Relaxed structures from a DFT study of an ordered monolayer of the phosphonic acid C4H11O3P (R-PO(OH)2 → RPO3H* + ½ H2, R = butyl) on bare Ag(111)

They can include metastable forms, forms that only their symmetry keeps from distorting, and reference structures, such as a clean host or a free molecule. Many lattices were held, and may come from another functional. Learned potentials proposed many of the starting structures, and made any amorphous part.

A free molecule (4 C, 11 H, 3 O and 1 P atoms), relaxed in rev-vdW-DF2:
19
pbc="F F F"
O -1.072 0.217 -3.356
P 0.081 -0.214 -2.309
O 0.636 -1.565 -2.544
O 1.186 0.963 -2.404
C -0.709 0.133 -0.731
C 0.21 -0.127 0.469
C -0.482 0.162 1.802
C 0.424 -0.099 3.004
H -1.06 -0.355 -4.147
H 2.011 0.636 -2.81
H -1.054 1.18 -0.75
H -1.607 -0.505 -0.685
H 0.552 -1.176 0.446
H 1.115 0.5 0.382
H -0.823 1.213 1.812
H -1.394 -0.457 1.879
H -0.09 0.121 3.951
H 0.747 -1.152 3.034
H 1.33 0.526 2.959

A free molecule (4 C, 11 H, 3 O and 1 P atoms), relaxed in rev-vdW-DF2:
19
pbc="F F F"
O -0.804 1.275 -2.361
P 0.185 -0.004 -2.39
O 1.117 -0.005 -3.538
O -0.8 -1.286 -2.35
C 0.867 0.001 -0.726
C -0.167 0.001 0.407
C 0.489 0.003 1.789
C -0.538 0.002 2.92
H -0.801 1.735 -3.222
H -0.815 -1.74 -3.214
H 1.522 -0.885 -0.663
H 1.519 0.89 -0.667
H -0.821 0.884 0.308
H -0.819 -0.884 0.309
H 1.147 -0.88 1.881
H 1.145 0.887 1.88
H -1.187 0.891 2.864
H -1.186 -0.887 2.864
H -0.053 0.002 3.907

A free molecule (4 C, 11 H, 3 O and 1 P atoms), relaxed in rev-vdW-DF2:
19
pbc="F F F"
O -1.669 0.39 -2.359
P -0.221 -0.327 -2.296
O -0.335 -1.785 -2.462
O 0.645 0.442 -3.432
C 0.561 0.251 -0.777
C -0.165 -0.239 0.481
C 0.52 0.231 1.766
C -0.197 -0.257 3.024
H -1.632 1.328 -2.626
H 0.724 -0.101 -4.24
H 0.611 1.354 -0.804
H 1.6 -0.119 -0.799
H -1.209 0.118 0.47
H -0.212 -1.341 0.465
H 0.571 1.335 1.77
H 1.566 -0.125 1.771
H 0.304 0.097 3.937
H -0.226 -1.357 3.062
H -1.238 0.104 3.051

A free molecule (4 C, 11 H, 3 O and 1 P atoms), relaxed in rev-vdW-DF2:
19
pbc="F F F"
O 0.824 1.337 -2.502
P -0.149 0.047 -2.463
O -1.093 0.038 -3.591
O 0.88 -1.208 -2.407
C -0.878 0.02 -0.814
C 0.111 0.036 0.358
C -0.594 0.001 1.716
C 0.387 0.019 2.887
H 1.685 1.194 -2.068
H 0.936 -1.647 -3.278
H -1.551 0.893 -0.772
H -1.517 -0.879 -0.776
H 0.796 -0.826 0.278
H 0.736 0.946 0.303
H -1.281 0.863 1.789
H -1.227 -0.903 1.771
H 1.062 -0.851 2.85
H -0.139 -0.005 3.853
H 1.011 0.926 2.867

A slab (12 Ag, 4 C, 10 H, 3 O and 1 P atoms), relaxed in rev-vdW-DF2 with the first 6 atoms held:
30
Lattice="-4.3238 2.4964 0 0 -4.9927 0 0 0 36" pbc="T T F"
Ag 0 -3.328 1
Ag -1.441 -0.832 1
Ag -2.882 1.664 1
Ag -2.883 -1.664 3.354
Ag 0 -1.664 3.354
Ag -1.441 0.832 3.354
Ag -1.43 -2.494 5.717
Ag -2.885 -0.007 5.729
Ag -0.023 -0.001 5.744
Ag -2.885 1.612 7.996
Ag -0.011 -3.322 8.075
Ag -1.425 -0.83 8.122
O -2.255 -2.403 9.934
O -3.905 -0.491 10.403
P -3.354 -1.842 10.844
H -4.294 1.119 10.766
O -0.241 -0.406 10.876
H -1.66 -3.61 12.453
C -2.736 -1.733 12.537
H -1.864 -1.059 12.493
C -2.356 -3.09 13.136
H -3.512 -1.233 13.143
H -3.257 1.264 13.201
C -1.729 -2.954 14.526
H -0.81 -2.343 14.45
H -0.719 0.103 14.544
H -2.415 -2.386 15.181
C -1.409 0.692 15.17
H -2.325 0.092 15.301
H -0.944 -4.178 16.161

A slab (12 Ag, 4 C, 10 H, 3 O and 1 P atoms), relaxed in rev-vdW-DF2 with the first 6 atoms held:
30
Lattice="-4.3238 2.4964 0 0 -4.9927 0 0 0 36" pbc="T T F"
Ag 0 -3.328 1
Ag -1.441 -0.832 1
Ag -2.882 1.664 1
Ag -2.883 -1.664 3.354
Ag 0 -1.664 3.354
Ag -1.441 0.832 3.354
Ag -4.313 -2.494 5.732
Ag -1.44 -2.501 5.739
Ag -2.887 0.001 5.733
Ag -1.425 -0.847 8.019
Ag -2.877 -3.32 8.079
Ag -0.005 -3.328 8.102
O -1.381 -0.553 10.195
O -2.953 1.509 10.365
H -3.615 -1.836 10.678
O -3.861 -0.858 10.673
P -2.57 0.12 10.862
H -1.194 -1.697 12.619
C -2.228 0.201 12.635
H -1.357 -4.118 12.717
H -3.075 0.699 13.137
H -2.835 -1.783 13.272
C -1.918 -1.162 13.262
H -0.335 -2.961 14.708
C -1.364 -1.039 14.683
H -0.446 -0.421 14.657
C -1.055 -2.392 15.319
H -2.083 -0.486 15.315
H -1.966 -3.006 15.408
H -0.625 -2.281 16.327

A slab (12 Ag, 4 C, 10 H, 3 O and 1 P atoms), relaxed in rev-vdW-DF2 with the first 6 atoms held:
30
Lattice="-4.3238 2.4964 0 0 -4.9927 0 0 0 36" pbc="T T F"
Ag 0 -3.328 1
Ag -1.441 -0.832 1
Ag -2.882 1.664 1
Ag -2.883 -1.664 3.354
Ag 0 -1.664 3.354
Ag -1.441 0.832 3.354
Ag -4.314 -2.5 5.73
Ag -1.444 -2.5 5.735
Ag -2.882 0.009 5.739
Ag -4.309 -0.824 8.04
Ag -1.449 -0.83 8.045
Ag -2.859 -3.337 8.11
O -0.204 -3.549 10.269
O -2.969 -3.13 10.384
O -1.176 -0.909 10.471
H -0.966 -1.889 10.558
P -4.237 -2.436 10.845
C -4.322 -2.292 12.645
H -3.195 -0.443 12.659
H -1.009 -4.393 12.851
H -4.274 1.687 13.082
H -2.264 -1.853 13.166
C -3.257 -1.374 13.252
C -3.558 -1.044 14.717
H -0.229 -3.06 14.777
H -2.426 0.816 14.813
H -3.641 -1.982 15.296
H -1.518 -0.61 15.356
C -2.513 -0.137 15.361
H -2.768 0.101 16.406

A slab (28 Ag, 8 C, 20 H, 6 O and 2 P atoms), relaxed in rev-vdW-DF2 with the first 14 atoms held:
64
Lattice="-10.089 -2.4964 0 0 -4.9927 0 0 0 36" pbc="T T F"
Ag -7.206 -5.825 1
Ag -4.324 -5.825 1
Ag -8.648 -3.328 1
Ag -5.765 -3.328 1
Ag -2.882 -3.328 1
Ag 0 -3.328 1
Ag -1.441 -0.832 1
Ag -8.648 -6.657 3.354
Ag -7.206 -4.161 3.354
Ag -4.324 -4.161 3.354
Ag -1.441 -4.161 3.354
Ag -5.765 -1.664 3.354
Ag -2.883 -1.664 3.354
Ag 0 -1.664 3.354
Ag -8.679 -5.003 5.722
Ag -5.798 -5.013 5.723
Ag -2.918 -5.008 5.729
Ag -7.227 -2.514 5.746
Ag -4.349 -2.528 5.749
Ag -1.483 -2.511 5.695
Ag -0.027 -0.014 5.699
Ag -0.031 -3.304 7.995
Ag -1.519 -0.879 8.019
Ag -4.355 -5.857 8.081
Ag -7.253 -5.832 8.06
Ag -2.938 -3.37 8.126
Ag -8.658 -3.313 8.071
Ag -5.786 -3.343 8.087
O -0.007 -0.639 9.882
O -1.435 -3.499 9.987
O -7.442 -5.458 10.358
O -5.639 -3.587 10.426
O -4.983 -5.996 10.807
P -0.62 -4.538 10.784
H -5.287 -1.969 10.777
P -6.16 -4.906 10.998
H -8.784 -5.954 11.107
H -2.437 -0.887 11.475
O -9.579 -6.31 11.632
C -1.636 -5.352 12.025
H -7.529 -2.85 12.481
H -0.997 -1.138 12.479
H -2.922 -3.709 12.617
C -6.419 -4.698 12.773
H -8.543 -4.256 12.789
C -2.224 -4.424 13.093
C -7.599 -3.769 13.091
H -6.563 -5.695 13.228
H -5.478 -4.289 13.179
H -1.418 -3.819 13.547
H -3.768 -5.794 13.737
C -2.946 -5.21 14.19
H -8.915 -6.622 14.292
C -7.661 -3.395 14.574
H -2.249 -0.962 14.618
H -9.815 -3.098 14.714
H -4.158 -3.538 14.909
H -6.735 -2.855 14.852
C -8.883 -2.541 14.911
H -7.669 -4.317 15.184
C -3.479 -4.311 15.305
H -2.653 -3.788 15.815
H -8.888 -2.242 15.97
H -4.033 -4.887 16.063

A slab (28 Ag, 8 C, 20 H, 6 O and 2 P atoms), relaxed in rev-vdW-DF2 with the first 14 atoms held:
64
Lattice="-10.089 -2.4964 0 0 -4.9927 0 0 0 36" pbc="T T F"
Ag -7.206 -5.825 1
Ag -4.324 -5.825 1
Ag -8.648 -3.328 1
Ag -5.765 -3.328 1
Ag -2.882 -3.328 1
Ag 0 -3.328 1
Ag -1.441 -0.832 1
Ag -8.648 -6.657 3.354
Ag -7.206 -4.161 3.354
Ag -4.324 -4.161 3.354
Ag -1.441 -4.161 3.354
Ag -5.765 -1.664 3.354
Ag -2.883 -1.664 3.354
Ag 0 -1.664 3.354
Ag -8.675 -5.013 5.733
Ag -5.797 -5.012 5.726
Ag -2.916 -5.003 5.71
Ag -7.228 -2.519 5.748
Ag -4.357 -2.52 5.73
Ag -1.467 -2.5 5.713
Ag -0.021 -0.008 5.707
Ag -0.022 -3.296 8.042
Ag -1.51 -0.861 8.034
Ag -7.233 -5.853 8.07
Ag -4.335 -5.859 8.07
Ag -5.772 -3.361 8.086
Ag -8.658 -3.327 8.054
Ag -2.928 -3.345 8.078
O -1.197 -4.17 9.883
O -9.529 -3.539 10.105
O -7.243 -5.649 10.373
O -5.475 -3.735 10.394
H -5.074 -2.106 10.742
O -4.769 -6.135 10.757
P -0.263 -4.969 10.833
P -5.964 -5.063 10.977
H -8.62 -6.105 11.131
O -9.419 -6.464 11.643
H -2.024 -1.367 11.561
C -1.268 -0.768 12.102
H -2.619 -4.119 12.538
H -7.312 -3.027 12.495
H -0.61 -1.484 12.626
C -6.171 -4.86 12.759
H -8.296 -4.443 12.848
C -1.936 -4.796 13.087
H -5.22 -4.444 13.135
C -7.349 -3.942 13.114
H -6.293 -5.859 13.217
H -1.166 -4.154 13.551
H -3.526 -1.126 13.723
C -2.703 -5.539 14.183
H -8.635 -6.795 14.336
C -7.361 -3.557 14.595
H -2.034 -1.293 14.65
H -3.893 -3.82 14.827
H -9.511 -3.269 14.816
H -6.43 -3.01 14.836
C -8.575 -2.705 14.967
H -7.343 -4.474 15.213
C -3.246 -4.601 15.26
H -2.422 -4.086 15.782
H -3.836 -5.144 16.015
H -8.54 -2.39 16.021

A slab (28 Ag, 8 C, 20 H, 6 O and 2 P atoms), relaxed in rev-vdW-DF2 with the first 14 atoms held:
64
Lattice="-10.089 -2.4964 0 0 -4.9927 0 0 0 36" pbc="T T F"
Ag -7.206 -5.825 1
Ag -4.324 -5.825 1
Ag -8.648 -3.328 1
Ag -5.765 -3.328 1
Ag -2.882 -3.328 1
Ag 0 -3.328 1
Ag -1.441 -0.832 1
Ag -8.648 -6.657 3.354
Ag -7.206 -4.161 3.354
Ag -4.324 -4.161 3.354
Ag -1.441 -4.161 3.354
Ag -5.765 -1.664 3.354
Ag -2.883 -1.664 3.354
Ag 0 -1.664 3.354
Ag -8.677 -5.019 5.713
Ag -5.791 -5.002 5.728
Ag -2.916 -5.013 5.728
Ag -7.227 -2.507 5.717
Ag -4.349 -2.507 5.747
Ag -1.464 -2.52 5.741
Ag -0.048 -0.017 5.699
Ag -7.225 -5.811 8.05
Ag -8.699 -3.394 7.98
Ag -4.38 -5.848 8.078
Ag -2.923 -3.355 8.065
Ag -0.05 -3.369 8.088
Ag -5.812 -3.321 8.103
Ag -1.479 -0.881 8.074
O -9.332 -2.322 9.926
O -4.4 -5.405 10.292
O -7.501 -5.574 10.403
O -2.533 -3.592 10.352
H -7.266 -4.005 10.705
O -6.991 -3.025 10.73
H -2.254 -1.997 10.679
O -1.938 -1.031 10.675
P -8.141 -6.9 10.806
P -3.096 -4.914 10.898
H -0.067 -2.753 12.243
C -8.709 -6.857 12.523
H -4.466 -2.911 12.458
H -9.427 -2.696 12.615
C -3.288 -4.73 12.687
H -5.415 -4.353 12.794
H -8.602 -4.741 12.93
C -9.362 -5.541 12.958
H -3.398 -5.737 13.131
H -2.34 -4.307 13.064
C -4.476 -3.837 13.065
H -7.845 -2.093 13.169
H -1.202 -1.45 14.201
C -9.945 -5.653 14.37
H -0.635 -3.938 14.377
H -5.749 -1.718 14.38
C -4.474 -3.48 14.553
H -6.623 -3.214 14.791
H -3.546 -2.927 14.792
C -0.44 -1.847 14.893
H -9.746 -3.577 15.002
C -5.69 -2.652 14.965
H -9.156 -6.008 15.06
H -4.437 -4.41 15.153
H -0.916 -1.98 15.878
H -5.657 -2.38 16.032

A slab (16 Ag, 4 C, 10 H, 3 O and 1 P atoms), relaxed in rev-vdW-DF2 with the first 8 atoms held:
34
Lattice="-5.7651 0 0 0 -4.9927 0 0 0 36" pbc="T T F"
Ag -2.882 -3.328 1
Ag 0 -3.328 1
Ag -4.324 -0.832 1
Ag -1.441 -0.832 1
Ag -4.324 -4.161 3.354
Ag -1.441 -4.161 3.354
Ag -2.883 -1.664 3.354
Ag 0 -1.664 3.354
Ag -2.893 -4.987 5.744
Ag -0.004 -4.983 5.726
Ag -4.322 -2.478 5.702
Ag -1.441 -2.474 5.723
Ag -5.756 -3.35 8.003
Ag -2.869 -3.314 8.053
Ag -4.317 -0.822 8.088
Ag -1.476 -0.8 8.078
O -5.012 -2.341 9.971
O -1.115 -0.594 10.393
H -1.248 -3.976 10.828
P -0.403 -1.868 10.87
O -1.516 -3.01 10.974
H -4.618 -4.67 11.911
H -3.482 -1.019 12.006
C -5.515 -1.567 12.526
C -4.35 -0.564 12.517
H -5.197 -2.536 12.95
H -0.587 -1.203 13.147
H -3.028 -3.226 13.317
H -1.891 -4.558 13.51
C -2.803 -4.109 13.936
C -3.963 -0.113 13.928
H -4.847 -4.653 14.417
H -3.701 -0.999 14.536
H -2.569 -3.768 14.957

A slab (16 Ag, 4 C, 10 H, 3 O and 1 P atoms), relaxed in rev-vdW-DF2 with the first 8 atoms held:
34
Lattice="-5.7651 0 0 0 -4.9927 0 0 0 36" pbc="T T F"
Ag -2.882 -3.328 1
Ag 0 -3.328 1
Ag -4.324 -0.832 1
Ag -1.441 -0.832 1
Ag -4.324 -4.161 3.354
Ag -1.441 -4.161 3.354
Ag -2.883 -1.664 3.354
Ag 0 -1.664 3.354
Ag -2.883 -4.965 5.726
Ag 0 -4.979 5.698
Ag -4.329 -2.493 5.747
Ag -1.446 -2.489 5.728
Ag -1.447 -0.857 7.999
Ag -4.308 -0.817 8.044
Ag -5.743 -3.305 8.07
Ag -2.906 -3.298 8.123
O -0.604 -4.794 9.881
O -2.421 -3.045 10.473
P -1.646 -4.294 10.907
H -2.468 -1.421 10.947
O -2.699 -0.466 11.192
H -5.182 -0.64 12.103
H -0.052 -3.128 12.172
C -0.741 -3.951 12.431
C -5.712 -0.166 12.949
H -1.443 -3.565 13.192
H -0.645 -0.916 13.363
H -3.995 -4.019 13.563
H -3.352 -1.46 13.68
C -4.68 -4.764 14.007
C -3.876 -0.966 14.515
H -5.185 -4.26 14.852
H -4.531 -1.714 14.991
H -3.122 -0.659 15.257

A slab (16 Ag, 4 C, 10 H, 3 O and 1 P atoms), relaxed in rev-vdW-DF2 with the first 8 atoms held:
34
Lattice="-5.7651 0 0 0 -4.9927 0 0 0 36" pbc="T T F"
Ag -2.882 -3.328 1
Ag 0 -3.328 1
Ag -4.324 -0.832 1
Ag -1.441 -0.832 1
Ag -4.324 -4.161 3.354
Ag -1.441 -4.161 3.354
Ag -2.883 -1.664 3.354
Ag 0 -1.664 3.354
Ag -5.76 -4.977 5.727
Ag -2.877 -4.977 5.732
Ag -4.322 -2.471 5.73
Ag -1.451 -2.485 5.716
Ag -1.415 -0.797 8.024
Ag -2.904 -3.324 8.058
Ag -0.009 -3.307 8.055
Ag -4.33 -0.816 8.084
O -1.254 -1.401 10.181
O -3.086 -3.222 10.426
H -3.447 -4.821 10.643
O -3.728 -0.8 10.574
P -2.535 -1.862 10.868
H -0.871 -4.169 12.137
H -0.104 -1.765 12.408
H -4.29 -3.854 12.742
C -2.253 -1.776 12.656
H -2.415 -0.719 12.914
C -0.652 -3.731 13.128
C -0.848 -2.219 13.086
H -3.036 -2.35 13.174
C -4.997 -4.11 13.545
H -4.895 -0.192 13.741
H -1.381 -4.16 13.842
H -0.656 -1.813 14.097
H -4.698 -3.57 14.461

A slab (16 Ag, 4 C, 10 H, 3 O and 1 P atoms), relaxed in rev-vdW-DF2 with the first 8 atoms held:
34
Lattice="2.8826 4.9927 0 -2.8826 4.9927 0 0 0 36" pbc="T T F"
Ag 0 1.664 1
Ag -1.441 4.161 1
Ag 1.441 4.161 1
Ag 0 6.657 1
Ag 0 3.329 3.354
Ag -1.441 5.825 3.354
Ag 1.441 5.825 3.354
Ag 0 8.321 3.354
Ag 1.442 2.506 5.686
Ag 0.003 4.991 5.708
Ag 2.874 4.981 5.699
Ag 1.436 7.487 5.694
Ag -0.02 1.668 7.966
Ag -1.442 4.156 8.026
Ag 0.038 6.69 8.02
Ag 1.43 4.187 8.105
O -1.4 6.388 9.848
O 1.219 3.917 10.469
P 1.058 2.463 10.88
H 2.114 6.233 11.035
O -0.524 2.185 11.17
H -1.056 4.953 12.107
H 0.108 7.25 12.224
C -0.967 7.096 12.429
C -1.241 5.67 12.928
H 1.616 2.858 13.177
H -2.311 5.577 13.196
H 0.68 5.297 13.843
H -0.695 3.133 13.881
C -0.388 5.278 14.136
C -0.761 3.896 14.674
H -0.5 6.035 14.935
H -1.798 3.889 15.05
H -0.103 3.587 15.503
